Relaxed structures: I4/mmm SrO2(001) on Fm-3m Ba2MgWO6(100)

5 cells of SrO2(001) on 2 of Ba2MgWO6(100), with [2-10] along [001]; the film is strained by +2.3% and +2.3% in the plane and −0.9% along its normal. The learned potential PET-MAD placed the film on the substrate, for up to three pairs of terminations. DFT then relaxed up to 6 Å on each side of the interface, with the rest of the substrate held and the rest of the film rigid, and the same atoms of each slab alone.

The interface (20 Ba, 10 Mg, 120 O, 30 Sr and 10 W atoms), relaxed in r2SCAN+rVV10:
190
Lattice="5.7104 5.7104 0 -5.7104 5.7104 0 0 0 51.84" pbc="T T F"
O -0.009 5.709 6.697
O 5.702 5.709 6.697
Ba 0.002 2.854 6.88
Ba -2.845 5.715 6.881
Ba 2.865 5.715 6.881
O -2.854 8.562 6.909
Ba 0.002 8.564 6.88
O 2.856 8.562 6.909
Mg 0 0 8.741
Mg 0 5.71 8.741
W -2.855 2.856 8.839
W 2.856 2.856 8.839
O -4.214 4.214 8.833
O -1.493 4.213 8.833
O 1.496 4.214 8.833
O -4.214 7.205 8.834
O -1.496 7.203 8.836
O 1.496 7.205 8.834
O 4.215 7.203 8.836
O -1.493 9.924 8.833
O -2.854 2.855 10.772
O 2.856 2.855 10.772
Ba 0 2.856 10.868
Ba -2.854 5.713 10.867
Ba 2.857 5.713 10.867
Ba 0 8.567 10.868
O 0.001 5.708 10.96
O 0.001 11.418 10.96
W 0 0 12.882
O -1.365 1.365 12.882
O 1.365 1.365 12.882
Mg -2.855 2.855 12.882
Mg 2.855 2.855 12.882
O -4.346 4.346 12.882
O -1.365 4.346 12.882
O 1.365 4.346 12.882
O 4.346 4.346 12.882
W 0 5.71 12.882
O -1.365 7.075 12.882
O 1.365 7.075 12.882
O 0 0 14.812
O 0 5.71 14.812
Ba 0 2.855 14.901
Ba -2.855 5.71 14.901
Ba 2.855 5.71 14.901
Ba 0 8.566 14.901
O -2.855 2.855 14.99
O 2.855 2.855 14.99
Mg 0 0 16.92
O -1.49 1.49 16.92
O 1.49 1.49 16.92
W -2.855 2.855 16.92
W 2.855 2.855 16.92
O -4.22 4.22 16.92
O -1.49 4.22 16.92
O 1.49 4.22 16.92
O 4.22 4.22 16.92
Mg 0 5.71 16.92
O -1.49 7.201 16.92
O 1.49 7.201 16.92
O -2.855 2.855 18.85
O 2.855 2.855 18.85
Ba 0 2.855 18.939
Ba -2.855 5.71 18.939
Ba 2.855 5.71 18.939
Ba 0 8.566 18.939
O 0 0 19.027
O 0 5.71 19.027
O -1.361 1.382 20.942
O 1.376 1.376 20.934
Mg -2.86 2.858 20.937
Mg -2.851 8.561 20.916
W 0.01 0.027 20.96
O -1.372 4.338 20.959
O 1.36 4.335 20.966
O -4.349 4.362 20.967
O 4.357 4.363 20.988
W -0.008 5.695 20.961
O -1.359 7.064 20.955
O 1.356 7.061 20.96
O 0.03 0.11 22.889
O -0.023 5.662 22.901
Ba -2.851 5.679 23.044
Ba 2.856 5.747 22.976
O -2.808 8.481 23.018
Ba 0.033 8.563 22.965
O 2.785 8.56 23.043
Ba -0.025 2.866 23.078
W -2.698 8.576 24.841
W 2.716 8.576 24.936
O -1.429 9.975 24.863
O 1.426 9.972 24.872
Mg -0.007 0.136 24.974
O 1.691 4.251 24.966
Mg 0.013 5.586 25.01
O 1.447 7.138 24.99
O -1.43 7.207 25.041
O 4.068 7.184 24.978
O -1.572 4.113 25.064
O 1.589 1.654 25.175
Sr 2.741 5.734 26.947
O 2.312 8.65 26.958
O 0.206 4.766 27.068
O -1.801 9.184 27.144
O -0.621 0.985 27.244
O -3.073 5.971 27.469
Sr 1.57 2.399 27.853
O 1.643 7.793 27.943
Sr -0.823 6.865 27.955
Sr 0.658 10.255 28.006
Sr -1.435 3.349 28.119
O 0.77 4.856 28.453
O -1.964 8.947 28.612
O -0.272 1.04 28.698
O -2.722 5.355 28.779
O 1.634 2.265 30.443
O 2.814 5.73 30.435
O -0.533 6.869 30.445
O -1.692 3.329 30.465
O 0.538 10.074 30.459
Sr -1.768 9.148 31.137
Sr -0.598 1.081 31.19
Sr 0.597 4.59 31.183
Sr -2.87 5.715 31.215
Sr 1.722 7.941 31.253
O 1.714 2.286 31.93
O -1.712 3.428 31.93
O 2.857 5.712 31.93
O -0.57 6.854 31.93
O 0.572 10.28 31.93
O -0.57 1.143 33.724
O 0.572 4.569 33.724
O -2.854 5.712 33.724
O 1.714 7.996 33.724
O -1.712 9.138 33.724
Sr 1.714 2.286 34.472
Sr -1.712 3.428 34.472
Sr 2.856 5.712 34.472
Sr -0.57 6.854 34.472
Sr 0.572 10.28 34.472
O -0.57 1.144 35.221
O 0.572 4.57 35.221
O -2.854 5.712 35.221
O 1.714 7.996 35.221
O -1.712 9.138 35.221
O 1.714 2.285 37.014
O -1.712 3.427 37.014
O 2.856 5.712 37.014
O -0.57 6.854 37.014
O 0.572 10.28 37.014
Sr -0.57 1.144 37.762
Sr 0.572 4.57 37.762
Sr -2.854 5.712 37.762
Sr 1.714 7.996 37.762
Sr -1.712 9.139 37.762
O 1.714 2.286 38.511
O -1.712 3.428 38.511
O 2.857 5.712 38.511
O -0.57 6.854 38.511
O 0.572 10.28 38.511
O -0.57 1.143 40.305
O 0.572 4.569 40.305
O -2.854 5.712 40.305
O 1.714 7.996 40.305
O -1.712 9.138 40.305
Sr 1.699 2.286 41.045
Sr -1.727 3.428 41.045
Sr 2.841 5.712 41.045
Sr -0.585 6.854 41.045
Sr 0.557 10.281 41.045
O -0.59 1.148 41.793
O 0.552 4.574 41.793
O -2.874 5.716 41.793
O 1.694 8 41.793
O -1.732 9.142 41.793
O 1.707 2.284 43.594
O -1.72 3.426 43.594
O 2.849 5.71 43.594
O -0.577 6.852 43.594
O 0.565 10.278 43.594
Sr -0.583 1.137 44.305
Sr 0.559 4.563 44.305
Sr -2.867 5.705 44.305
Sr 1.701 7.989 44.305
Sr -1.725 9.131 44.305
O 1.7 2.277 45.101
O -1.726 3.419 45.101
O 2.842 5.704 45.101
O -0.584 6.846 45.101
O 0.558 10.272 45.101

The strained slab of I4/mmm SrO2(001) alone (60 O and 30 Sr atoms), relaxed in r2SCAN+rVV10:
90
Lattice="5.7104 5.7104 0 -5.7104 5.7104 0 0 0 32" pbc="T T F"
O -0.583 1.148 7.034
O 0.557 4.574 7.034
O -2.868 5.713 7.035
O 1.7 7.998 7.034
O -1.728 9.141 7.035
Sr 1.7 2.291 7.834
Sr -1.727 3.433 7.834
Sr 2.842 5.717 7.834
Sr -0.584 6.859 7.834
Sr 0.557 10.286 7.834
O -0.588 1.151 8.534
O 0.555 4.578 8.534
O -2.872 5.723 8.535
O 1.697 8.006 8.534
O -1.728 9.148 8.534
O 1.667 2.31 10.332
O -1.758 3.45 10.332
O 2.809 5.734 10.332
O -0.617 6.877 10.332
O 0.527 10.303 10.332
Sr -0.583 1.151 11.066
Sr 0.559 4.577 11.067
Sr -2.868 5.719 11.067
Sr 1.701 8.004 11.067
Sr -1.726 9.146 11.066
O 1.729 2.283 11.812
O -1.697 3.425 11.812
O 2.871 5.709 11.812
O -0.555 6.851 11.812
O 0.587 10.277 11.812
O -0.555 1.14 13.606
O 0.587 4.566 13.606
O -2.84 5.708 13.606
O 1.729 7.992 13.606
O -1.698 9.134 13.606
Sr 1.729 2.283 14.354
Sr -1.698 3.425 14.354
Sr 2.871 5.709 14.354
Sr -0.556 6.851 14.354
Sr 0.587 10.277 14.354
O -0.555 1.141 15.103
O 0.587 4.567 15.103
O -2.839 5.709 15.103
O 1.729 7.993 15.103
O -1.697 9.135 15.103
O 1.729 2.282 16.896
O -1.698 3.424 16.896
O 2.871 5.708 16.896
O -0.555 6.85 16.896
O 0.587 10.277 16.896
Sr -0.556 1.141 17.644
Sr 0.587 4.567 17.644
Sr -2.84 5.709 17.644
Sr 1.728 7.993 17.644
Sr -1.698 9.135 17.644
O 1.729 2.283 18.393
O -1.697 3.425 18.393
O 2.871 5.709 18.393
O -0.555 6.851 18.393
O 0.587 10.277 18.393
O -0.555 1.14 20.186
O 0.587 4.566 20.186
O -2.84 5.708 20.186
O 1.729 7.992 20.186
O -1.698 9.134 20.186
Sr 1.713 2.283 20.927
Sr -1.713 3.425 20.927
Sr 2.855 5.709 20.927
Sr -0.571 6.851 20.927
Sr 0.571 10.277 20.927
O -0.575 1.144 21.675
O 0.567 4.571 21.675
O -2.86 5.713 21.675
O 1.709 7.997 21.675
O -1.718 9.139 21.675
O 1.721 2.281 23.476
O -1.705 3.423 23.476
O 2.863 5.707 23.476
O -0.563 6.849 23.476
O 0.579 10.275 23.476
Sr -0.569 1.134 24.187
Sr 0.573 4.56 24.187
Sr -2.853 5.702 24.187
Sr 1.715 7.986 24.187
Sr -1.711 9.128 24.187
O 1.714 2.274 24.983
O -1.712 3.416 24.983
O 2.856 5.7 24.983
O -0.57 6.842 24.983
O 0.572 10.269 24.983

The interface (20 Ba, 10 Mg, 120 O, 30 Sr and 10 W atoms), relaxed in r2SCAN+rVV10:
190
Lattice="5.7104 5.7104 0 -5.7104 5.7104 0 0 0 51.84" pbc="T T F"
O -1.329 1.331 6.523
Mg -2.853 2.856 6.534
Mg 2.858 2.856 6.534
O -4.377 4.377 6.522
O -1.329 4.378 6.52
O 1.334 4.377 6.522
O -4.377 7.04 6.516
O -1.329 7.041 6.523
O 1.333 7.04 6.516
O -1.329 10.089 6.52
W -5.708 5.709 6.697
W 0.002 5.709 6.697
Ba 0.002 2.855 8.479
O -5.707 5.709 8.527
Ba -2.852 5.713 8.476
O 0.004 5.709 8.527
Ba 2.858 5.713 8.476
Ba 0.002 8.565 8.479
O -2.856 8.564 8.619
O 2.855 8.564 8.619
O 1.493 1.492 10.56
W -2.856 2.855 10.554
W 2.855 2.855 10.554
O -4.217 4.217 10.56
O -1.491 4.215 10.559
O 1.493 4.217 10.56
Mg -0.001 5.71 10.609
Mg 5.71 5.71 10.609
O -1.494 7.2 10.561
O 1.493 7.203 10.56
O 4.216 7.2 10.561
O -1.491 9.925 10.559
O -2.855 2.855 12.49
O 2.855 2.855 12.49
Ba 0 2.855 12.579
Ba -2.855 5.71 12.579
Ba 2.855 5.71 12.579
Ba 0 8.566 12.579
O 0 0 12.667
O 0 5.71 12.667
W 0 0 14.597
O -1.365 1.365 14.597
O 1.365 1.365 14.597
Mg -2.855 2.855 14.597
Mg 2.855 2.855 14.597
O -4.346 4.346 14.597
O -1.365 4.346 14.597
O 1.365 4.346 14.597
O 4.346 4.346 14.597
W 0 5.71 14.597
O -1.365 7.075 14.597
O 1.365 7.075 14.597
O 0 0 16.528
O 0 5.71 16.528
Ba 0 2.855 16.616
Ba -2.855 5.71 16.616
Ba 2.855 5.71 16.616
Ba 0 8.566 16.616
O -2.855 2.855 16.705
O 2.855 2.855 16.705
Mg 0 0 18.635
O -1.49 1.49 18.635
O 1.49 1.49 18.635
W -2.855 2.855 18.635
W 2.855 2.855 18.635
O -4.22 4.22 18.635
O -1.49 4.22 18.635
O 1.49 4.22 18.635
O 4.22 4.22 18.635
Mg 0 5.71 18.635
O -1.49 7.201 18.635
O 1.49 7.201 18.635
O -2.856 2.855 20.562
Ba -0.009 2.856 20.645
O 2.854 2.856 20.56
Ba -2.854 5.7 20.645
Ba 2.855 5.721 20.645
Ba 0.01 8.566 20.645
O -5.709 5.708 20.747
O 0 5.71 20.747
W 0.001 0 22.684
O 1.359 1.359 22.657
Mg 2.854 2.857 22.711
O -4.342 4.343 22.719
O -1.367 4.343 22.715
O 1.358 4.353 22.66
O 4.351 4.352 22.659
W -0.001 5.711 22.684
O -1.359 7.072 22.656
O 1.364 7.079 22.718
O 4.342 7.075 22.713
Mg -2.855 2.855 22.843
O 0.001 0.001 24.599
Ba 0.05 2.906 24.639
O -0.007 5.712 24.599
Ba 2.906 5.654 24.639
Ba -2.905 5.779 24.641
Ba -0.059 8.517 24.639
O -2.853 8.563 24.736
O -2.841 2.84 25.008
O -0.441 3.904 27.285
O -3.907 5.222 27.274
O 3.975 6.15 27.28
O 0.492 7.442 27.271
Sr 2.873 8.537 27.442
O -2.816 8.531 27.47
Sr 0.63 1.665 28.242
Sr 1.753 5.078 28.246
Sr -1.653 6.26 28.243
Sr -0.554 9.681 28.248
O -0.484 3.959 28.782
O -3.938 5.118 28.769
O 4.034 6.217 28.777
O 0.61 7.409 28.766
O -2.798 8.527 28.988
O 0.582 1.655 30.671
O -2.823 2.837 30.653
O 1.7 5.15 30.673
O -1.638 6.244 30.671
O -0.512 9.74 30.673
Sr -0.558 3.94 31.384
Sr -3.933 5.076 31.388
Sr 4.016 6.277 31.384
Sr 0.644 7.412 31.386
Sr -2.81 8.526 31.443
O 0.626 1.66 32.149
O -2.8 2.802 32.149
O 1.768 5.086 32.149
O -1.658 6.228 32.149
O -0.516 9.654 32.149
O -0.516 3.943 33.943
O -3.942 5.085 33.943
O 4.052 6.228 33.943
O 0.626 7.37 33.943
O -2.8 8.512 33.943
Sr 0.626 1.66 34.691
Sr -2.801 2.802 34.691
Sr 1.768 5.086 34.691
Sr -1.658 6.228 34.691
Sr -0.516 9.655 34.691
O -0.516 3.944 35.44
O -3.942 5.086 35.44
O 4.052 6.228 35.44
O 0.626 7.37 35.44
O -2.8 8.512 35.44
O 0.626 1.659 37.233
O -2.8 2.801 37.233
O 1.768 5.085 37.233
O -1.658 6.228 37.233
O -0.516 9.654 37.233
Sr -0.516 3.944 37.981
Sr -3.943 5.086 37.981
Sr 4.052 6.228 37.981
Sr 0.626 7.37 37.981
Sr -2.801 8.512 37.981
O 0.626 1.66 38.73
O -2.8 2.802 38.73
O 1.768 5.086 38.73
O -1.658 6.228 38.73
O -0.516 9.654 38.73
O -0.516 3.943 40.523
O -3.942 5.085 40.523
O 4.052 6.228 40.523
O 0.626 7.37 40.523
O -2.8 8.512 40.523
Sr 0.61 1.66 41.263
Sr 1.752 5.086 41.263
Sr -1.674 6.228 41.263
Sr 2.895 8.512 41.263
Sr -0.532 9.655 41.263
O -0.536 3.948 42.012
O -3.963 5.09 42.012
O 4.032 6.232 42.012
O 0.606 7.374 42.012
O -2.821 8.516 42.012
O 0.618 1.658 43.813
O 1.76 5.084 43.813
O -1.666 6.226 43.813
O 2.902 8.51 43.813
O -0.524 9.652 43.813
Sr -0.53 3.937 44.523
Sr -3.956 5.079 44.523
Sr 4.039 6.221 44.523
Sr 0.612 7.363 44.523
Sr -2.814 8.505 44.523
O 0.611 1.651 45.32
O 1.754 5.077 45.32
O -1.673 6.22 45.32
O 2.896 8.504 45.32
O -0.531 9.646 45.32

The interface (20 Ba, 10 Mg, 120 O, 30 Sr and 10 W atoms), relaxed in r2SCAN+rVV10:
190
Lattice="5.7104 5.7104 0 -5.7104 5.7104 0 0 0 53.76" pbc="T T F"
O -2.853 2.858 6.644
O 2.858 2.857 6.644
Ba -0.002 2.857 6.778
Ba -0.002 8.568 6.778
O -1.428 1.503 8.535
O 1.432 1.504 8.534
W -2.855 2.855 8.469
W 2.856 2.855 8.469
O -1.429 4.206 8.534
O 1.432 4.206 8.535
O -1.428 7.213 8.535
O 1.432 7.214 8.534
O -1.429 9.916 8.534
O 1.432 9.916 8.535
Mg 0.001 0.001 8.763
Mg 0.001 5.711 8.763
O -2.854 2.855 10.458
Ba -2.855 5.711 10.532
Ba 2.855 5.711 10.532
O -2.854 8.565 10.458
Ba 0 2.856 10.62
Ba 0 8.567 10.62
O 0 5.708 10.723
O 0 11.418 10.723
W 0 0 12.638
O -1.365 1.365 12.638
O 1.365 1.365 12.638
Mg -2.855 2.855 12.638
Mg 2.855 2.855 12.638
O -4.346 4.346 12.638
O -1.365 4.346 12.638
O 1.365 4.346 12.638
O 4.346 4.346 12.638
W 0 5.71 12.638
O -1.365 7.075 12.638
O 1.365 7.075 12.638
O 0 0 14.568
O 0 5.71 14.568
O -2.855 2.855 14.746
Ba 0 2.855 14.657
O 2.855 2.855 14.746
Ba -2.855 5.71 14.657
Ba 2.855 5.71 14.657
Ba 0 8.566 14.657
Mg 0 0 16.676
O -1.49 1.49 16.676
O 1.49 1.49 16.676
W -2.855 2.855 16.676
W 2.855 2.855 16.676
O -4.22 4.22 16.676
O -1.49 4.22 16.676
O 1.49 4.22 16.676
O 4.22 4.22 16.676
Mg 0 5.71 16.676
O -1.49 7.201 16.676
O 1.49 7.201 16.676
O -2.855 2.855 18.606
O 2.855 2.855 18.606
Ba 0 2.855 18.695
Ba -2.855 5.71 18.695
Ba 2.855 5.71 18.695
Ba 0 8.566 18.695
O 0 0 18.784
O 0 5.71 18.784
W 0 0 20.714
O -1.365 1.365 20.714
O 1.365 1.365 20.714
Mg -2.855 2.855 20.714
Mg 2.855 2.855 20.714
O -4.346 4.346 20.714
O -1.365 4.346 20.714
O 1.365 4.346 20.714
O 4.346 4.346 20.714
W 0 5.71 20.714
O -1.365 7.075 20.714
O 1.365 7.075 20.714
O -5.707 5.708 22.635
O -0.004 5.711 22.635
Ba 0 2.854 22.726
Ba 0.001 8.565 22.727
Ba -2.855 5.707 22.829
Ba 2.856 5.713 22.828
O -2.852 8.564 22.852
O 2.852 8.566 22.951
Mg 0 5.709 24.593
Mg 0.002 11.417 24.594
O -1.444 1.502 24.847
O 1.443 1.499 24.771
W 2.857 2.857 24.831
O 1.431 4.207 24.763
O -1.435 7.212 24.789
O -1.433 9.915 24.766
O -1.443 4.2 24.871
O 1.435 7.216 24.864
W 2.855 8.56 24.918
O 1.447 9.909 24.874
Ba 0.05 2.856 26.565
Ba -0.047 8.55 26.583
O 2.842 2.886 26.655
O 2.868 8.528 26.811
O -0.41 3.785 29.047
O 0.466 7.338 29.003
O -4.034 5.006 29.105
O 4.107 6.109 29.106
O -2.8 8.401 29.275
Sr 2.878 8.413 29.315
Sr 1.845 4.96 29.925
Sr -1.696 6.117 29.946
Sr 0.65 1.524 30.068
Sr -0.528 9.553 30.09
O -0.455 3.877 30.538
O 0.671 7.233 30.485
O -3.929 4.955 30.603
O 4.087 6.091 30.609
O -2.766 8.363 30.778
O 1.742 4.994 32.447
O -1.607 6.084 32.449
O 2.91 8.394 32.436
O 0.605 1.523 32.462
O -0.484 9.543 32.464
Sr -0.529 3.818 33.163
Sr -3.911 4.938 33.178
Sr 4.038 6.142 33.177
Sr 0.659 7.257 33.171
Sr -2.793 8.394 33.228
O 0.641 1.544 33.934
O 1.784 4.97 33.934
O -1.643 6.112 33.934
O 2.926 8.397 33.934
O -0.501 9.539 33.934
O -0.501 3.828 35.728
O -3.927 4.97 35.728
O 4.067 6.112 35.728
O 0.641 7.254 35.728
O -2.785 8.396 35.728
Sr 0.641 1.544 36.476
Sr 1.783 4.971 36.476
Sr -1.643 6.113 36.476
Sr 2.925 8.397 36.476
Sr -0.501 9.539 36.476
O -0.501 3.828 37.224
O -3.927 4.97 37.224
O 4.068 6.112 37.224
O 0.641 7.255 37.224
O -2.785 8.397 37.224
O 0.641 1.544 39.018
O 1.783 4.97 39.018
O -1.643 6.112 39.018
O 2.925 8.396 39.018
O -0.501 9.538 39.018
Sr -0.501 3.828 39.766
Sr -3.927 4.971 39.766
Sr 4.067 6.113 39.766
Sr 0.641 7.255 39.766
Sr -2.785 8.397 39.766
O 0.641 1.544 40.514
O 1.784 4.97 40.514
O -1.643 6.112 40.514
O 2.926 8.397 40.514
O -0.501 9.539 40.514
O -0.501 3.828 42.308
O -3.927 4.97 42.308
O 4.067 6.112 42.308
O 0.641 7.254 42.308
O -2.785 8.396 42.308
Sr 0.626 1.544 43.048
Sr 1.768 4.971 43.048
Sr -1.658 6.113 43.048
Sr 2.91 8.397 43.048
Sr -0.516 9.539 43.048
O -0.521 3.832 43.796
O -3.947 4.974 43.796
O 4.047 6.116 43.796
O 0.621 7.258 43.796
O -2.805 8.401 43.796
O 0.634 1.542 45.598
O 1.776 4.968 45.598
O -1.65 6.111 45.598
O 2.918 8.395 45.598
O -0.508 9.537 45.598
Sr -0.514 3.821 46.308
Sr -3.941 4.963 46.308
Sr 4.054 6.106 46.308
Sr 0.628 7.248 46.308
Sr -2.798 8.39 46.308
O 0.627 1.536 47.104
O 1.769 4.962 47.104
O -1.657 6.104 47.104
O 2.911 8.388 47.104
O -0.515 9.53 47.104
